Relaxed structures: Pnma La2TiO5(001) on I-42d CuGaS2(110)

2 cells of La2TiO5(001) on 2 of CuGaS2(110), with [010] along [1-10]; the film is strained by −4.3% and −4.9% in the plane and +6.0% along its normal. The learned potential PET-MAD placed the film on the substrate, for up to three pairs of terminations. DFT then relaxed up to 6 Å on each side of the interface, with the rest of the substrate held and the rest of the film rigid, and the same atoms of each slab alone.

The strained slab of Pnma La2TiO5(001) alone (32 La, 80 O and 16 Ti atoms), relaxed in r2SCAN+rVV10:
128
Lattice="4.3727 6.0972 0 -8.5019 6.0972 0 0 0 38.4" pbc="T T F"
O 0.083 4.524 6.772
O 2.27 7.574 6.772
La -2.223 3.87 6.985
La -0.036 6.919 6.984
O -1.709 5.809 8.259
O 0.475 8.856 8.257
Ti 0.512 4.217 8.616
Ti 2.699 7.266 8.616
O -0.993 2.988 8.676
O 1.195 6.036 8.675
O 1.936 3.196 8.887
O 4.123 6.246 8.887
La -6.606 7.015 9.918
La -4.42 10.064 9.918
O -4.416 7.753 10.059
O -2.23 10.802 10.059
O -0.088 4.649 10.421
O 2.097 7.697 10.421
La -2.436 4.025 10.517
La -0.25 7.073 10.515
O -2.288 6.227 11.463
O -0.102 9.275 11.462
O -5.238 6.034 11.789
Ti -3.709 7.246 11.753
O -3.052 9.083 11.789
Ti -1.523 10.294 11.753
O 0.91 1.624 11.908
O 3.096 4.673 11.908
La 0.83 3.989 12.492
La 3.016 7.037 12.492
O -1.504 3.354 12.76
O 0.682 6.403 12.76
O -4.049 7.491 13.608
O -1.862 10.54 13.608
La -6.383 6.853 13.893
La -4.197 9.901 13.893
O 2.088 3.099 14.435
O 4.274 6.147 14.435
O -0.227 4.745 14.635
O 1.96 7.793 14.635
Ti -1.76 3.535 14.654
Ti 0.426 6.583 14.654
O -3.104 4.552 15.1
O -0.917 7.601 15.1
La -3.088 6.813 15.87
La -0.902 9.862 15.87
O -5.351 6.111 15.991
O -3.165 9.16 15.991
O -1.1 3.064 16.417
O 1.086 6.113 16.417
La 1.162 3.766 16.537
La 3.349 6.815 16.537
O -7.354 7.602 17.305
O -5.168 10.651 17.305
Ti -6.013 6.582 17.755
O -4.478 7.793 17.776
Ti -3.827 9.63 17.755
O -2.292 10.842 17.776
O -2.169 6.148 17.972
O 0.018 9.197 17.972
La -2.133 3.806 18.513
La 0.053 6.855 18.513
O 0.201 4.443 18.799
O 2.387 7.491 18.799
O -5.765 6.403 19.638
O -3.579 9.452 19.638
La -3.433 7.038 19.92
La -1.246 10.086 19.92
O -3.397 4.701 20.462
O -1.211 7.749 20.462
O -1.088 3.054 20.659
Ti 0.447 4.258 20.679
O 1.099 6.103 20.659
Ti 2.633 7.307 20.679
O 1.793 3.244 21.122
O 3.98 6.292 21.122
La -6.725 7.077 21.901
La -4.538 10.125 21.901
O -4.462 7.78 22.021
O -2.276 10.829 22.021
O -0.208 4.731 22.448
O 1.979 7.779 22.448
La -2.473 4.028 22.565
La -0.287 7.077 22.565
O -2.459 6.29 23.338
O -0.273 9.339 23.338
O -5.337 6.101 23.804
Ti -3.803 7.307 23.785
O -3.15 9.149 23.804
Ti -1.617 10.356 23.785
O 0.861 1.655 24.009
O 3.047 4.703 24.009
La 0.82 3.99 24.547
La 3.006 7.039 24.547
O -1.511 3.354 24.831
O 0.675 6.403 24.831
O -4.064 7.496 25.666
O -1.877 10.545 25.666
La -6.4 6.86 25.955
La -4.214 9.909 25.955
O 2.018 3.132 26.54
O 4.204 6.181 26.54
O -0.322 4.809 26.637
O 1.865 7.858 26.637
Ti -1.85 3.602 26.683
Ti 0.336 6.651 26.683
O -3.275 4.621 26.932
O -1.089 7.67 26.932
La -3.105 6.806 27.913
La -0.918 9.855 27.913
O -5.411 6.154 27.965
O -3.224 9.202 27.965
O -1.162 3.105 28.37
O 1.024 6.153 28.37
La 1.033 3.841 28.557
La 3.219 6.889 28.557
O 1.022 1.542 29.394
O 3.209 4.59 29.394
O -4.568 7.859 29.702
O -2.382 10.907 29.702
Ti -6.073 6.631 29.757
Ti -3.887 9.68 29.757
O -3.916 5.073 30.317
O -1.729 8.121 30.317
La -3.446 7.061 31.506
La -1.26 10.11 31.506
O -5.799 6.435 31.607
O -3.612 9.483 31.607
